Computed properties of YZn2SbO6 (R3)

This crystal was modelled from ScZn2SbO6 (R3; itself a constructed crystal) by replacing Sc by Y.

How was it computed?
VASP relaxed the cell in PBEsol, with PBE PAW potentials (O, Zn, Y_sv, Sb), a 520 eV cutoff, Gaussian smearing of 0.02 eV. That geometry also served for the hybrid HSE06 (VASP). A copy was also relaxed with r2SCAN (VASP).

Computing times, on virtual CPUs of a shared Intel Xeon server
Method | k-points | One run
PBEsol (VASP) | 6×6×6 | 2.3 min on 1 CPU
r2SCAN (VASP) | 6×6×6 | 5.5 min on 4 CPUs
TASK (VASP) | 6×6×6 | 3.9 min on 2 CPUs
HSE06 (VASP) | 3×3×3 | 3.4 min on 12 CPUs
One run is the wall time to compute the 10-atom cell from scratch, at fixed geometry with those k-points, plus any analysis of its bands, orbitals and charges, which differs between methods. Semilocal runs correct the energies, forces and stresses of HSE06 (VASP) for a coarse k-mesh, and a single run's time leaves them out.

Spin-orbit coupling is left out of the properties listed below, though the crystal holds Sb. The HSE06 k-mesh is coarse, which can put its gap about 0.05 eV off.

Where are the atoms?
The crystal is trigonal (R3). Its primitive cell in fractional coordinates:
a, b, c = 5.712, 5.712, 5.712 Å; α, β, γ = 55.73°, 55.73°, 55.73°
O 0.552 0.9062 0.1975
O 0.9062 0.1975 0.552
O 0.1975 0.552 0.9062
O 0.3643 0.094 0.6735
O 0.094 0.6735 0.3643
O 0.6735 0.3643 0.094
Y 0.7799 0.7799 0.7799
Zn 0.9965 0.9965 0.9965
Zn 0.5056 0.5056 0.5056
Sb 0.2886 0.2886 0.2886

What does the calculation predict?
Property | PBEsol | HSE06 | r2SCAN
Band gap (eV) | 2.30 | 4.15 | 3.04
Formation energy (eV/atom) | −2.066 | n/a | −2.240
Volume per atom (Å³) | 11.87 | n/a | 11.92
Mean static permittivity | 20.0 | n/a | n/a
Bulk modulus (GPa) | 152 | n/a | n/a
Harmonic-mean electron mass (m_e) | 0.297 | 0.326 | 0.321

In PBEsol the gap is nearly direct; the valence edge is mainly O p and Zn d. The machine-learned potential MACE-MPA-0 has no result, as it relaxes the crystal to another structure.

What is known of its stability?
At 0 K, PBEsol finds no imaginary vibration at the zone centre.